Relaxed structures from a DFT study of these cases:
- bis(ethylcyclopentadienyl)ruthenium adsorbed on a full inhibitor layer of hexamethyldisilazane (bound by SiMe3(NHSiMe3) → Si2C6H18N* + ½ H2; 1.7 per nm²) on bare TiN(100)
- the reaction Ru(EtCp)2 → C14H17Ru* + H* (by C-H scission, on the surface's metal atoms; Ru(EtCp)2 = bis(ethylcyclopentadienyl)ruthenium) at a full inhibitor layer of hexamethyldisilazane (bound by SiMe3(NHSiMe3) → Si2C6H18N* + ½ H2; 1.7 per nm²) on bare TiN(100)
- the reaction [C6H18NSi2]* + Ru(EtCp)2 → EtCp* + [C6H18NSi2]Ru(EtCp) (Ru(EtCp)2 = bis(ethylcyclopentadienyl)ruthenium) at a full inhibitor layer of hexamethyldisilazane (bound by SiMe3(NHSiMe3) → Si2C6H18N* + ½ H2; 1.7 per nm²) on bare TiN(100)
- bis(ethylcyclopentadienyl)ruthenium adsorbed on a full inhibitor layer of hexamethyldisilazane (bound by SiMe3(NHSiMe3) → Si2C6H18N* + ½ H2; 1.7 per nm²), less one molecule per cell, on bare TiN(100)
- the reaction Ru(EtCp)2 → C14H17Ru* + H* (by C-H scission, on the surface's metal atoms; Ru(EtCp)2 = bis(ethylcyclopentadienyl)ruthenium) at a full inhibitor layer of hexamethyldisilazane (bound by SiMe3(NHSiMe3) → Si2C6H18N* + ½ H2; 1.7 per nm²), less one molecule per cell, on bare TiN(100)
- the reaction [C6H18NSi2]* + Ru(EtCp)2 → EtCp* + [C6H18NSi2]Ru(EtCp)* (Ru(EtCp)2 = bis(ethylcyclopentadienyl)ruthenium) at a full inhibitor layer of hexamethyldisilazane (bound by SiMe3(NHSiMe3) → Si2C6H18N* + ½ H2; 1.7 per nm²), less one molecule per cell, on bare TiN(100)

They can include metastable forms and reference structures, such as a clean host or a free molecule. Learned potentials proposed many of the starting structures, and made any amorphous part.

A slab (C26H54N82RuSi4Ti80), relaxed in r2SCAN+rVV10 with the first 80 atoms held:
247
Lattice="13.3585 0 0 0 13.3585 0 0 0 27.5" pbc="T T F"
N 0 0 6
N 6.679 0 6
Ti 4.676 0.668 6
Ti 11.355 0.668 6
N 2.672 1.336 6
N 9.351 1.336 6
Ti 0.668 2.004 6
Ti 7.347 2.004 6
N 5.343 2.672 6
N 12.023 2.672 6
Ti 3.34 3.34 6
Ti 10.019 3.34 6
N 1.336 4.008 6
N 8.015 4.008 6
Ti 6.011 4.676 6
Ti 12.691 4.676 6
N 4.008 5.343 6
N 10.687 5.343 6
Ti 2.004 6.011 6
Ti 8.683 6.011 6
N 0 6.679 6
N 6.679 6.679 6
Ti 4.676 7.347 6
Ti 11.355 7.347 6
N 2.672 8.015 6
N 9.351 8.015 6
Ti 0.668 8.683 6
Ti 7.347 8.683 6
N 5.343 9.351 6
N 12.023 9.351 6
Ti 3.34 10.019 6
Ti 10.019 10.019 6
N 1.336 10.687 6
N 8.015 10.687 6
Ti 6.011 11.355 6
Ti 12.691 11.355 6
N 4.008 12.023 6
N 10.687 12.023 6
Ti 2.004 12.691 6
Ti 8.683 12.691 6
Ti 0 0 8.112
Ti 6.679 0 8.112
N 4.676 0.668 8.112
N 11.355 0.668 8.112
Ti 2.672 1.336 8.112
Ti 9.351 1.336 8.112
N 0.668 2.004 8.112
N 7.347 2.004 8.112
Ti 5.343 2.672 8.112
Ti 12.023 2.672 8.112
N 3.34 3.34 8.112
N 10.019 3.34 8.112
Ti 1.336 4.008 8.112
Ti 8.015 4.008 8.112
N 6.011 4.676 8.112
N 12.691 4.676 8.112
Ti 4.008 5.343 8.112
Ti 10.687 5.343 8.112
N 2.004 6.011 8.112
N 8.683 6.011 8.112
Ti 0 6.679 8.112
Ti 6.679 6.679 8.112
N 4.676 7.347 8.112
N 11.355 7.347 8.112
Ti 2.672 8.015 8.112
Ti 9.351 8.015 8.112
N 0.668 8.683 8.112
N 7.347 8.683 8.112
Ti 5.343 9.351 8.112
Ti 12.023 9.351 8.112
N 3.34 10.019 8.112
N 10.019 10.019 8.112
Ti 1.336 10.687 8.112
Ti 8.015 10.687 8.112
N 6.011 11.355 8.112
N 12.691 11.355 8.112
Ti 4.008 12.023 8.112
Ti 10.687 12.023 8.112
N 2.004 12.691 8.112
N 8.683 12.691 8.112
N 6.675 0.006 10.238
N 13.353 0.004 10.238
Ti 4.641 0.688 10.242
Ti 11.321 0.673 10.229
Ti 0.702 1.986 10.233
Ti 7.376 2.001 10.238
N 5.345 2.668 10.242
N 12.025 2.666 10.237
Ti 3.321 3.311 10.237
Ti 9.989 3.306 10.234
N 1.336 4.006 10.24
N 8.01 4.005 10.228
Ti 6.014 4.657 10.23
Ti 12.696 4.67 10.227
N 4.008 5.332 10.244
N 10.686 5.331 10.234
Ti 2.011 6.027 10.229
Ti 8.684 5.994 10.206
N 0.001 6.679 10.237
N 6.673 6.675 10.231
Ti 4.65 7.357 10.215
Ti 11.357 7.353 10.219
N 2.671 8.015 10.241
N 9.348 8.014 10.23
Ti 0.696 8.677 10.224
Ti 7.348 8.68 10.207
N 5.348 9.354 10.234
N 12.032 9.354 10.231
Ti 3.334 10.002 10.232
Ti 10.024 10.034 10.218
N 1.339 10.696 10.245
N 8.013 10.698 10.233
Ti 6.004 11.366 10.217
Ti 12.689 11.364 10.24
N 4.009 12.023 10.241
N 10.688 12.027 10.231
Ti 2.021 12.709 10.241
Ti 8.706 12.727 10.234
N 2.671 1.334 10.276
N 9.349 1.337 10.27
Ti 6.704 0 12.22
Ti 13.354 0.017 12.241
Ti 12.004 2.679 12.221
Ti 4.016 5.339 12.23
Ti 10.683 5.355 12.213
Ti 13.33 6.602 12.22
Ti 6.671 6.685 12.215
Ti 9.336 8.002 12.215
Ti 5.361 9.362 12.225
Ti 11.94 9.371 12.213
Ti 8.013 10.667 12.213
Ti 1.362 10.755 12.232
N 11.344 0.68 12.341
N 7.351 1.998 12.34
Ti 5.318 2.668 12.252
Ti 1.347 3.991 12.264
Ti 8.008 4.014 12.259
N 1.998 5.999 12.342
N 8.686 6.027 12.339
Ti 4.03 12.023 12.265
Ti 10.68 12.041 12.264
N 4.681 0.667 12.366
N 0.664 2.003 12.361
N 3.346 3.346 12.371
N 10.017 3.34 12.376
N 6.005 4.679 12.367
N 12.673 4.672 12.371
N 4.703 7.34 12.367
N 11.348 7.346 12.381
Ti 2.79 7.983 12.413
N 7.351 8.682 12.38
N 3.352 10.023 12.358
N 10.003 10.007 12.361
N 6.032 11.352 12.357
N 12.692 11.353 12.367
N 1.998 12.685 12.378
N 8.675 12.703 12.375
N 0.63 8.685 12.493
Ti 2.658 1.315 12.587
Ti 9.354 1.352 12.661
H 0.839 8.685 13.514
H 8.631 4.852 14.27
H 9.921 11.299 14.275
H 7.233 3.701 14.389
H 0.232 3.977 14.377
H 11.404 12.336 14.443
H 13.356 0.031 14.497
H 5.066 2.788 14.543
H 5.263 12.104 14.469
H 6.355 1.533 14.621
C 2.74 7.914 14.587
H 3.487 11.867 14.564
N 2.638 1.293 14.678
N 9.348 1.394 14.729
H 2.005 4.134 14.654
H 12.576 9.996 14.664
H 12.216 1.381 14.757
H 1.311 11.712 14.755
C 8.089 4.146 14.908
C 10.5 11.957 14.932
H 11.307 4.012 14.956
H 1.115 6.435 15.042
H 7.365 12.187 15.004
C 5.474 1.941 15.122
C 1.058 3.748 15.059
C 4.369 12.295 15.065
C 13.096 0.872 15.155
H 10.917 8.468 15.32
H 4.404 9.265 15.264
C 1.913 7.069 15.408
Si 4.048 0.75 15.494
Si 1.268 1.926 15.497
C 3.646 8.532 15.518
C 13.199 10.183 15.525
C 0.939 11.097 15.565
Si 9.214 2.85 15.669
H 7.638 4.774 15.683
H 12.134 7.244 15.685
H 10.874 11.3 15.719
Si 9.458 13.312 15.693
C 10.866 3.715 15.914
H 5.834 2.401 16.047
H 0.858 4.346 15.951
H 4.483 11.685 15.966
C 7.783 12.508 15.965
H 12.783 0.376 16.078
C 11.343 7.858 16.123
Ru 1.637 9.102 16.124
H 11.598 3.089 16.43
H 7.055 13.172 16.434
H 10.733 4.626 16.507
H 10.552 7.197 16.483
H 7.876 11.615 16.591
C 2.303 7.133 16.785
C 3.399 8.054 16.846
C 12.991 9.645 16.834
C 1.425 11.128 16.907
C 11.888 8.724 17.253
H 2.251 11.72 17.267
C 10.27 0.175 17.393
C 4.09 0.74 17.379
C 1.272 1.977 17.38
C 8.459 2.627 17.393
H 10.942 1.032 17.458
H 7.749 1.8 17.462
H 5.072 0.323 17.635
H 7.91 3.54 17.639
H 10.87 12.644 17.603
H 0.301 2.41 17.651
H 0.667 6.132 17.683
H 3.932 8.347 17.739
H 11.068 9.323 17.673
C 0.62 10.238 17.684
H 4.041 1.735 17.821
H 2.039 2.617 17.815
H 3.341 0.116 17.866
H 1.326 0.995 17.852
H 2.204 5.317 17.87
C 1.728 6.307 17.893
H 12.246 8.091 18.071
H 9.537 0.271 18.195
H 9.209 2.481 18.169
H 0.729 10.053 18.742
C 1.89 6.904 19.285
H 1.422 7.887 19.339
H 2.944 7.022 19.544
H 1.434 6.262 20.039
